Relaxed surfaces of RaMo6O12 (I4/m)

Miller indices refer to the conventional cell with roughly a = 10.2 Å, c = 8.8 Å. A slab's termination, or an adsorbate's site, needn't be the most stable one. Unless it was free, the lattice is the bulk crystal's, which may come from another functional.

A (100) slab (24 Mo, 48 O and 4 Ra atoms), relaxed in RPBE:
76
Lattice="8.9595 0 0 0 10.3884 0 0 0 26.3084" pbc="T T F"
Ra 1.795 0.279 8.132
O 4.508 3.446 8.318
O 1.532 3.274 8.508
O 7.501 3.485 8.575
O 3.044 8.313 9.121
O 0.141 8.529 9.128
O 0.142 5.584 9.539
O 6.001 8.355 9.559
O -0.001 1.266 9.727
Mo 0.023 3.319 9.667
O 3.047 5.655 9.745
Mo 7.759 7.031 9.679
Mo 3.262 3.604 9.788
Mo 5.767 3.632 9.797
O 6.018 5.711 9.756
Mo 1.488 7.106 9.787
Mo 4.481 7.139 9.93
O 2.942 1.595 10.034
O 6.07 1.645 10.021
O 1.507 3.604 11.14
O 7.489 3.611 11.17
Mo 0.008 8.573 11.249
Mo 7.694 1.571 11.329
Mo 4.521 1.898 11.35
O 1.52 9.961 11.25
Mo 1.258 1.607 11.39
O 4.508 3.977 11.416
O 7.436 9.943 11.362
O 4.447 10.112 11.436
Mo 3.08 8.556 11.517
O 7.401 7.275 11.61
Mo 5.714 8.653 11.592
O 1.43 7.151 11.767
O 4.423 7.004 11.92
O 6.019 1.753 12.747
O 2.941 1.784 12.756
O 8.952 1.666 12.877
Ra 6.447 5.239 13.115
Ra 2.512 5.149 13.193
O 0.007 8.723 13.432
O 2.94 8.636 13.562
O 6.018 8.604 13.552
O 4.536 3.385 14.389
O 7.53 3.238 14.541
Mo 3.245 1.735 14.716
O 1.559 3.113 14.699
Mo 5.88 1.833 14.792
O 4.513 0.276 14.873
O 1.523 0.446 14.946
O 4.451 6.412 14.892
Mo 7.702 8.781 14.919
Mo 4.439 8.49 14.958
Mo 1.265 8.817 14.979
O 7.439 0.428 15.058
Mo 8.952 1.815 15.059
O 1.471 6.778 15.139
O 7.452 6.784 15.168
O 2.889 8.743 16.287
O 6.017 8.794 16.275
Mo 4.478 3.249 16.378
Mo 7.471 3.283 16.522
Mo 3.192 6.757 16.511
Mo 5.697 6.784 16.52
Mo 1.2 3.357 16.629
O 2.942 4.677 16.552
O 5.912 4.733 16.564
Mo 8.937 7.069 16.641
O 0.001 9.123 16.581
O 2.958 2.033 16.75
O 8.818 4.804 16.769
O 8.819 1.859 17.18
O 5.915 2.075 17.187
O 1.458 6.904 17.733
O 7.428 7.115 17.801
O 4.452 6.943 17.99
Ra 7.164 10.11 18.176

A (100) slab with H added as an adsorbate (1 H, 24 Mo, 48 O and 4 Ra atoms, net moment 0.6 μB), relaxed in RPBE with the first 47 atoms held:
77
Lattice="8.9595 0 0 0 10.3884 0 0 0 26.3084" pbc="T T F"
Ra 1.795 0.279 6.882
O 4.508 3.446 7.068
O 1.532 3.274 7.258
O 7.501 3.485 7.325
O 3.044 8.313 7.871
O 0.141 8.529 7.878
O 0.142 5.584 8.289
O 6.001 8.355 8.309
Mo 0.023 3.319 8.417
Mo 7.759 7.031 8.429
O -0.001 1.266 8.477
Mo 3.262 3.604 8.538
Mo 5.767 3.632 8.547
O 3.047 5.655 8.495
O 6.018 5.711 8.506
Mo 1.488 7.106 8.537
Mo 4.481 7.139 8.68
O 2.942 1.595 8.784
O 6.07 1.645 8.771
O 1.507 3.604 9.89
O 7.489 3.611 9.92
Mo 0.008 8.573 9.999
O 1.52 9.961 10
Mo 1.258 1.607 10.14
Mo 7.694 1.571 10.079
Mo 4.521 1.898 10.1
O 7.436 9.943 10.112
O 4.508 3.977 10.166
O 4.447 10.112 10.186
Mo 3.08 8.556 10.267
Mo 5.714 8.653 10.342
O 7.401 7.275 10.36
O 1.43 7.151 10.517
O 4.423 7.004 10.67
O 2.941 1.784 11.506
O 6.019 1.753 11.497
O 8.952 1.666 11.627
Ra 2.512 5.149 11.943
Ra 6.447 5.239 11.865
O 0.007 8.723 12.182
O 2.94 8.636 12.312
O 6.018 8.604 12.302
O 4.536 3.385 13.139
O 7.53 3.238 13.291
O 1.559 3.113 13.449
Mo 3.245 1.735 13.466
Mo 5.88 1.833 13.542
O 4.512 0.278 13.623
O 4.461 6.415 13.637
O 1.53 0.449 13.676
Mo 4.446 8.492 13.712
Mo 1.268 8.824 13.724
Mo 7.702 8.795 13.664
O 7.443 0.433 13.774
Mo 0.009 1.826 13.79
O 1.469 6.791 13.88
O 7.46 6.795 13.917
O 2.9 8.744 15.025
O 6.017 8.8 15.025
Mo 4.457 3.255 15.126
Mo 7.472 3.275 15.27
O 2.945 4.702 15.271
O 5.914 4.732 15.319
Mo 3.2 6.752 15.259
Mo 5.709 6.786 15.264
O 0.001 9.139 15.326
Mo 8.951 7.093 15.387
O 2.947 2.033 15.463
Mo 1.164 3.379 15.459
O 8.858 4.807 15.465
O 8.796 1.797 15.855
O 5.898 2.077 15.921
O 1.468 6.925 16.476
O 7.439 7.113 16.542
O 4.459 6.944 16.732
Ra 7.173 10.121 16.947
H 1.52 3.192 17.151

A (100) slab with H added as an adsorbate (1 H, 24 Mo, 48 O and 4 Ra atoms, net moment 0.9 μB), relaxed in RPBE with the first 47 atoms held:
77
Lattice="8.9595 0 0 0 10.3884 0 0 0 26.3084" pbc="T T F"
Ra 1.795 0.279 6.882
O 4.508 3.446 7.068
O 1.532 3.274 7.258
O 7.501 3.485 7.325
O 3.044 8.313 7.871
O 0.141 8.529 7.878
O 0.142 5.584 8.289
O 6.001 8.355 8.309
Mo 0.023 3.319 8.417
Mo 7.759 7.031 8.429
O -0.001 1.266 8.477
Mo 3.262 3.604 8.538
Mo 5.767 3.632 8.547
O 3.047 5.655 8.495
O 6.018 5.711 8.506
Mo 1.488 7.106 8.537
Mo 4.481 7.139 8.68
O 2.942 1.595 8.784
O 6.07 1.645 8.771
O 1.507 3.604 9.89
O 7.489 3.611 9.92
Mo 0.008 8.573 9.999
O 1.52 9.961 10
Mo 1.258 1.607 10.14
Mo 7.694 1.571 10.079
Mo 4.521 1.898 10.1
O 7.436 9.943 10.112
O 4.508 3.977 10.166
O 4.447 10.112 10.186
Mo 3.08 8.556 10.267
Mo 5.714 8.653 10.342
O 7.401 7.275 10.36
O 1.43 7.151 10.517
O 4.423 7.004 10.67
O 2.941 1.784 11.506
O 6.019 1.753 11.497
O 8.952 1.666 11.627
Ra 2.512 5.149 11.943
Ra 6.447 5.239 11.865
O 0.007 8.723 12.182
O 2.94 8.636 12.312
O 6.018 8.604 12.302
O 4.536 3.385 13.139
O 7.53 3.238 13.291
O 1.559 3.113 13.449
Mo 3.245 1.735 13.466
Mo 5.88 1.833 13.542
O 4.509 0.272 13.644
O 4.46 6.415 13.64
O 1.558 0.407 13.704
Mo 4.442 8.504 13.719
Mo 1.275 8.847 13.698
Mo 7.701 8.799 13.703
O 7.388 0.409 13.801
Mo 8.948 1.795 13.784
O 7.439 6.781 13.868
O 1.478 6.799 13.959
O 6.029 8.782 15.042
Mo 4.46 3.26 15.121
O 2.889 8.743 15.061
Mo 7.463 3.324 15.261
O 2.921 4.715 15.309
O 5.906 4.757 15.32
Mo 3.208 6.754 15.253
Mo 5.681 6.778 15.275
Mo 8.825 7.078 15.283
O 8.954 9.14 15.329
Mo 1.162 3.397 15.365
O 2.934 2.054 15.491
O 8.818 4.881 15.475
O 8.812 1.884 15.928
O 5.893 2.081 15.929
O 7.466 7.112 16.563
O 1.502 6.975 16.65
O 4.458 6.952 16.744
Ra 7.14 10.254 16.873
H 1.681 7.829 17.079

A (100) slab with H added as an adsorbate (1 H, 24 Mo, 48 O and 4 Ra atoms, net moment 0.4 μB), relaxed in RPBE with the first 47 atoms held:
77
Lattice="8.9595 0 0 0 10.3884 0 0 0 26.3084" pbc="T T F"
Ra 1.795 0.279 6.882
O 4.508 3.446 7.068
O 1.532 3.274 7.258
O 7.501 3.485 7.325
O 3.044 8.313 7.871
O 0.141 8.529 7.878
O 0.142 5.584 8.289
O 6.001 8.355 8.309
Mo 0.023 3.319 8.417
Mo 7.759 7.031 8.429
O -0.001 1.266 8.477
Mo 3.262 3.604 8.538
Mo 5.767 3.632 8.547
O 3.047 5.655 8.495
O 6.018 5.711 8.506
Mo 1.488 7.106 8.537
Mo 4.481 7.139 8.68
O 2.942 1.595 8.784
O 6.07 1.645 8.771
O 1.507 3.604 9.89
O 7.489 3.611 9.92
Mo 0.008 8.573 9.999
O 1.52 9.961 10
Mo 1.258 1.607 10.14
Mo 7.694 1.571 10.079
Mo 4.521 1.898 10.1
O 7.436 9.943 10.112
O 4.508 3.977 10.166
O 4.447 10.112 10.186
Mo 3.08 8.556 10.267
Mo 5.714 8.653 10.342
O 7.401 7.275 10.36
O 1.43 7.151 10.517
O 4.423 7.004 10.67
O 2.941 1.784 11.506
O 6.019 1.753 11.497
O 8.952 1.666 11.627
Ra 2.512 5.149 11.943
Ra 6.447 5.239 11.865
O 0.007 8.723 12.182
O 2.94 8.636 12.312
O 6.018 8.604 12.302
O 4.536 3.385 13.139
O 7.53 3.238 13.291
O 1.559 3.113 13.449
Mo 3.245 1.735 13.466
Mo 5.88 1.833 13.542
O 4.491 0.27 13.582
O 4.462 6.428 13.638
O 1.533 0.461 13.687
Mo 4.441 8.499 13.732
Mo 7.709 8.794 13.678
Mo 1.264 8.851 13.717
O 7.426 0.442 13.818
Mo 8.931 1.859 13.824
O 1.477 6.808 13.895
O 7.468 6.805 13.906
O 2.922 8.761 15.026
O 6.002 8.804 15.03
Mo 4.601 3.257 15.13
O 2.972 4.714 15.299
O 5.96 4.786 15.252
Mo 3.198 6.755 15.254
Mo 5.725 6.789 15.259
O 8.95 9.138 15.335
H 5.465 1.677 15.37
Mo 1.264 3.348 15.375
Mo 8.957 7.082 15.404
O 2.982 2.081 15.511
Mo 7.541 3.363 15.484
O 8.924 4.836 15.505
O 0.009 1.821 15.902
O 1.485 6.947 16.487
O 7.44 7.067 16.514
O 4.468 6.931 16.72
Ra 7.197 0.03 16.912
O 6.743 2.841 17.023

A (100) slab with H added as an adsorbate (1 H, 24 Mo, 48 O and 4 Ra atoms, net moment 1 μB), relaxed in RPBE with the first 47 atoms held:
77
Lattice="8.9595 0 0 0 10.3884 0 0 0 26.3084" pbc="T T F"
Ra 1.795 0.279 6.882
O 4.508 3.446 7.068
O 1.532 3.274 7.258
O 7.501 3.485 7.325
O 3.044 8.313 7.871
O 0.141 8.529 7.878
O 0.142 5.584 8.289
O 6.001 8.355 8.309
Mo 0.023 3.319 8.417
Mo 7.759 7.031 8.429
O -0.001 1.266 8.477
Mo 3.262 3.604 8.538
Mo 5.767 3.632 8.547
O 3.047 5.655 8.495
O 6.018 5.711 8.506
Mo 1.488 7.106 8.537
Mo 4.481 7.139 8.68
O 2.942 1.595 8.784
O 6.07 1.645 8.771
O 1.507 3.604 9.89
O 7.489 3.611 9.92
Mo 0.008 8.573 9.999
O 1.52 9.961 10
Mo 1.258 1.607 10.14
Mo 7.694 1.571 10.079
Mo 4.521 1.898 10.1
O 7.436 9.943 10.112
O 4.508 3.977 10.166
O 4.447 10.112 10.186
Mo 3.08 8.556 10.267
Mo 5.714 8.653 10.342
O 7.401 7.275 10.36
O 1.43 7.151 10.517
O 4.423 7.004 10.67
O 2.941 1.784 11.506
O 6.019 1.753 11.497
O 8.952 1.666 11.627
Ra 2.512 5.149 11.943
Ra 6.447 5.239 11.865
O 0.007 8.723 12.182
O 2.94 8.636 12.312
O 6.018 8.604 12.302
O 4.536 3.385 13.139
O 7.53 3.238 13.291
O 1.559 3.113 13.449
Mo 3.245 1.735 13.466
Mo 5.88 1.833 13.542
O 4.501 0.27 13.639
O 4.444 6.401 13.659
Mo 4.439 8.485 13.72
Mo 1.236 8.634 13.74
Mo 7.689 8.787 13.658
O 7.4 0.389 13.795
Mo 8.899 1.832 13.792
O 1.581 0.388 13.945
O 1.414 6.656 13.878
O 7.413 6.79 13.942
H 1.765 0.361 14.907
O 2.857 8.696 15.042
O 6.006 8.799 15.042
Mo 4.467 3.25 15.127
Mo 7.399 3.286 15.278
O 2.928 4.68 15.315
O 5.887 4.735 15.34
Mo 3.204 6.711 15.295
Mo 5.696 6.793 15.276
O 0.016 9.071 15.331
Mo 1.141 3.373 15.374
Mo 8.936 7.018 15.424
O 2.927 2.022 15.493
O 8.789 4.81 15.551
O 8.781 1.852 15.917
O 5.869 1.984 15.886
O 1.443 6.869 16.515
O 7.412 7.107 16.566
O 4.436 6.925 16.761
Ra 7.152 10.12 16.922
